Relaxed crystal structures

InGaSe3 (Cc), relaxed in r2SCAN+rVV10:
{"group": "Cc", "cell": {"a": 6.846, "b": 12.083, "c": 6.787, "beta": 106.18}, "sites": [["Ga", "4a", 0, 0.4193, 0], ["In", "4a", -0.0307, 0.7538, -0.0071], ["Se", "4a", 0.3341, 0.072, 0.1278], ["Se", "4a", 0.3526, 0.4277, 0.1333], ["Se", "4a", 0.3689, 0.7439, 0.0914]]}

GaAlSe3 (Cm), relaxed in r2SCAN+rVV10:
{"group": "Cm", "cell": {"a": 12.85, "b": 3.836, "c": 5.567, "beta": 115.73}, "sites": [["Al", "2a", 0.338, 0, 0.338], ["Ga", "2a", 0.6572, 0, 0.6575], ["Se", "2a", 0.497, 0, 0.2436], ["Se", "2a", 0.8371, 0, 0.607], ["Se", "2a", 0.1588, 0, 0.9338]]}

ZnGeSe3 (C2221), relaxed in r2SCAN+rVV10:
{"group": "C222_1", "cell": {"a": 15.425, "b": 5.743, "c": 5.583}, "sites": [["Zn", "4a", 0.7533, 0, 0], ["Ge", "4a", 0.0804, 0, 0], ["Se", "4b", 0, 0.7453, 0.25], ["Se", "8c", 0.1587, 0.2588, 0.25]]}

ZnSnSe3 (C2221), relaxed in r2SCAN+rVV10:
{"group": "C222_1", "cell": {"a": 16.652, "b": 5.715, "c": 5.595}, "sites": [["Zn", "4a", 0.7511, 0, 0], ["Sn", "4a", 0.0841, 0, 0], ["Se", "4b", 0, 0.7204, 0.25], ["Se", "8c", 0.1648, 0.2723, 0.2696]]}

ZnSnSe3 (I-42d), relaxed in r2SCAN+rVV10:
{"group": "I-42d", "cell": {"a": 5.648, "c": 33.251}, "sites": [["Zn", "4a", 0, 0, 0], ["Zn", "4b", 0, 0, 0.5], ["Sn", "8c", 0, 0, 0.1669], ["Se", "8d", 0.2828, 0.25, 0.125], ["Se", "16e", 0.7275, 0.2704, 0.2073]]}

CdSnSe3 (C2221), relaxed in r2SCAN+rVV10:
{"group": "C222_1", "cell": {"a": 16.452, "b": 6.039, "c": 5.95}, "sites": [["Cd", "4a", 0.7537, 0, 0], ["Sn", "4a", 0.0794, 0, 0], ["Se", "4b", 0, 0.7347, 0.25], ["Se", "8c", 0.1539, 0.2676, 0.2584]]}

ZnSnSe3 (P2221), relaxed in r2SCAN+rVV10:
{"group": "P222_1", "cell": {"a": 16.622, "b": 5.647, "c": 5.704}, "sites": [["Zn", "2a", 0.4147, 0, 0], ["Zn", "2b", 0.5835, 0.5, 0], ["Sn", "2a", 0.0838, 0, 0], ["Sn", "2b", 0.2512, 0.5, 0], ["Se", "2c", 0, 0.7201, 0.25], ["Se", "4e", 0.1654, 0.2565, 0.2795], ["Se", "4e", 0.3307, 0.7704, 0.273], ["Se", "2d", 0.5, 0.2474, 0.25]]}

InSiSe3 (C2/m), relaxed in r2SCAN+rVV10:
{"group": "C2/m", "cell": {"a": 9.043, "b": 10.453, "c": 7.82, "beta": 117.19}, "sites": [["In", "4g", 0, 0.3126, 0], ["Si", "4i", 0.9699, 0, 0.1297], ["Se", "4i", 0.6784, 0, -0.0451], ["Se", "8j", 0.0662, 0.1796, 0.3038]]}
